Relaxed structures from a DFT study of SiHCl adsorbed on Ir(111)

They can include metastable forms and reference structures, such as a clean host or a free molecule. Learned potentials proposed many of the starting structures, and made any amorphous part.

A slab (ClHIr96Si), relaxed in rev-vdW-DF2 with the first 64 atoms held:
99
Lattice="10.9144 0 0 -5.4572 9.4522 0 0 0 27.5" pbc="T T F"
Ir 1.364 0.788 6
Ir 4.093 0.788 6
Ir 6.822 0.788 6
Ir 9.55 0.788 6
Ir 0 3.151 6
Ir 2.729 3.151 6
Ir 5.457 3.151 6
Ir 8.186 3.151 6
Ir -1.364 5.514 6
Ir 1.364 5.514 6
Ir 4.093 5.514 6
Ir 6.822 5.514 6
Ir -2.729 7.877 6
Ir 0 7.877 6
Ir 2.729 7.877 6
Ir 5.457 7.877 6
Ir 0 0 8.228
Ir 2.729 0 8.228
Ir 5.457 0 8.228
Ir 8.186 0 8.228
Ir -1.364 2.363 8.228
Ir 1.364 2.363 8.228
Ir 4.093 2.363 8.228
Ir 6.822 2.363 8.228
Ir -2.729 4.726 8.228
Ir 0 4.726 8.228
Ir 2.729 4.726 8.228
Ir 5.457 4.726 8.228
Ir -4.093 7.089 8.228
Ir -1.364 7.089 8.228
Ir 1.364 7.089 8.228
Ir 4.093 7.089 8.228
Ir 0 1.575 10.456
Ir 2.729 1.575 10.456
Ir 5.457 1.575 10.456
Ir 8.186 1.575 10.456
Ir -1.364 3.938 10.456
Ir 1.364 3.938 10.456
Ir 4.093 3.938 10.456
Ir 6.822 3.938 10.456
Ir -2.729 6.301 10.456
Ir 0 6.301 10.456
Ir 2.729 6.301 10.456
Ir 5.457 6.301 10.456
Ir -4.093 8.665 10.456
Ir -1.364 8.665 10.456
Ir 1.364 8.665 10.456
Ir 4.093 8.665 10.456
Ir 1.364 0.788 12.684
Ir 4.093 0.788 12.684
Ir 6.822 0.788 12.684
Ir 9.55 0.788 12.684
Ir 0 3.151 12.684
Ir 2.729 3.151 12.684
Ir 5.457 3.151 12.684
Ir 8.186 3.151 12.684
Ir -1.364 5.514 12.684
Ir 1.364 5.514 12.684
Ir 4.093 5.514 12.684
Ir 6.822 5.514 12.684
Ir -2.729 7.877 12.684
Ir 0 7.877 12.684
Ir 2.729 7.877 12.684
Ir 5.457 7.877 12.684
Ir -1.36 2.366 14.897
Ir 1.37 2.358 14.901
Ir 4.099 2.356 14.896
Ir 6.824 2.362 14.907
Ir -2.715 4.728 14.896
Ir 0 4.74 14.92
Ir 2.731 4.725 14.896
Ir 5.466 4.724 14.896
Ir -4.08 7.089 14.9
Ir -1.366 7.09 14.927
Ir 1.352 7.083 14.92
Ir 4.1 7.087 14.901
Ir -5.444 9.445 14.903
Ir -2.722 9.441 14.901
Ir 0.005 9.44 14.896
Ir 2.728 9.447 14.897
Ir 0.009 1.569 17.081
Ir 2.74 1.583 17.08
Ir 5.47 1.572 17.082
Ir 8.199 1.568 17.081
Ir -1.359 3.907 17.072
Ir 1.386 3.913 17.076
Ir 4.108 3.93 17.078
Ir 6.831 3.929 17.082
Ir 2.761 6.296 17.076
Ir 5.456 6.288 17.08
Ir -4.103 8.67 17.09
Ir 1.394 8.676 17.072
Ir 4.103 8.66 17.081
Ir -2.768 6.259 17.163
Ir 0.055 6.27 17.155
Ir -1.347 8.72 17.164
Si -1.935 7.418 19
Cl -0.119 6.371 19.683
H -2.544 7.79 20.31
